Relaxed crystal structures

LiHg (Pm-3m), relaxed in r2SCAN:
{"group": "Pm-3m", "cell": {"a": 3.298}, "sites": [["Li", "1a", 0, 0, 0], ["Hg", "1b", 0.5, 0.5, 0.5]]}

HfRe (Pm-3m), relaxed in r2SCAN:
{"group": "Pm-3m", "cell": {"a": 3.262}, "sites": [["Hf", "1a", 0, 0, 0], ["Re", "1b", 0.5, 0.5, 0.5]]}

NaHg (Pm-3m), relaxed in r2SCAN:
{"group": "Pm-3m", "cell": {"a": 3.676}, "sites": [["Na", "1a", 0, 0, 0], ["Hg", "1b", 0.5, 0.5, 0.5]]}
